Relaxed point defects in ZrNb5C4 (C2/m)

Each is one defect in a periodic cell, named by the atoms that it adds and removes. Nearby atoms may have rearranged, and its site needn't be the most stable one. Unless it was free, the lattice is the bulk crystal's, which may come from another functional.

One interstitial Si atom (C32Nb40SiZr8), relaxed in r2SCAN with the lattice free:
81
Lattice="13.8848 0 0.0783 -12.3028 -6.3471 -6.2843 -12.3028 6.3472 -6.2843" pbc="T T T"
C -22.414 -0.02 -12.068
Nb -20.21 -0.006 -11.656
C -11.085 -1.591 -10.879
C -17.969 -0.003 -10.866
C -11.174 1.584 -10.9
Nb -9.058 1.584 -10.569
Nb -8.937 -1.594 -10.475
Nb -15.822 -0.007 -10.493
Si -6.819 1.584 -9.836
Nb -11.528 -0.001 -9.402
Nb -4.567 -1.618 -9.325
Nb -4.516 1.584 -9.302
Nb -7.144 -3.165 -8.286
Nb -14.127 -1.583 -8.319
Nb -14.125 1.584 -8.312
Nb -7.129 -0.044 -8.143
Nb -7.129 3.213 -8.143
C -4.992 -3.178 -7.85
C -11.957 -1.583 -7.936
C -11.955 1.584 -7.93
C -4.957 -0.012 -7.808
C -4.957 3.181 -7.808
Nb -9.786 -4.763 -7.281
Nb -2.82 -3.173 -7.168
Nb -9.768 -1.571 -7.234
Nb -2.813 -0.007 -7.153
Nb -9.762 1.584 -7.198
Nb -2.813 3.176 -7.153
Nb -9.768 4.74 -7.234
C -7.586 -4.763 -6.85
C -0.654 -3.173 -6.782
C -7.59 -1.601 -6.782
C -0.637 -0.002 -6.77
C -0.637 3.171 -6.77
C -7.59 4.77 -6.782
C -7.577 1.584 -6.723
Zr -12.33 -3.164 -6.325
Zr -12.304 0.002 -6.299
Zr -12.304 3.167 -6.299
Zr -5.351 -4.763 -6.239
Zr -5.345 -1.599 -6.2
Zr -5.34 1.584 -6.175
Zr -5.345 4.768 -6.2
C -10.111 -3.158 -5.784
C -3.143 -4.763 -5.674
C -3.126 -1.588 -5.665
C -10.085 -0.001 -5.719
C -3.121 1.584 -5.659
C -10.085 3.17 -5.719
C -3.126 4.757 -5.665
Nb -7.907 -3.172 -5.372
Nb -0.97 -4.763 -5.293
Nb -0.949 -1.585 -5.275
Nb -7.907 -0.019 -5.253
Nb -0.946 1.584 -5.272
Nb -7.907 3.188 -5.253
Nb -0.949 4.754 -5.275
C -5.666 -3.175 -4.581
C 1.218 -1.587 -4.595
C -5.691 -0.006 -4.572
C 1.224 1.584 -4.588
C -5.691 3.175 -4.572
Nb -3.519 -3.171 -4.209
Nb 3.365 -1.584 -4.191
Nb -3.517 -0.004 -4.196
Nb 3.372 1.584 -4.181
Nb -3.517 3.173 -4.196
Nb 0.775 -3.177 -3.118
Nb 0.783 -0.006 -3.118
Nb 0.783 3.175 -3.118
Nb 7.736 -1.56 -3.04
Nb 7.753 1.584 -3.041
Nb -1.824 -1.596 -2.035
Nb 5.159 -0.013 -2.002
Nb -1.831 1.584 -2.038
C 0.346 -1.596 -1.652
C 0.327 1.584 -1.662
C 7.311 0 -1.566
Nb 9.483 -0.005 -0.884
C 11.649 -0.005 -0.498
Zr -0.027 -0.014 -0.041
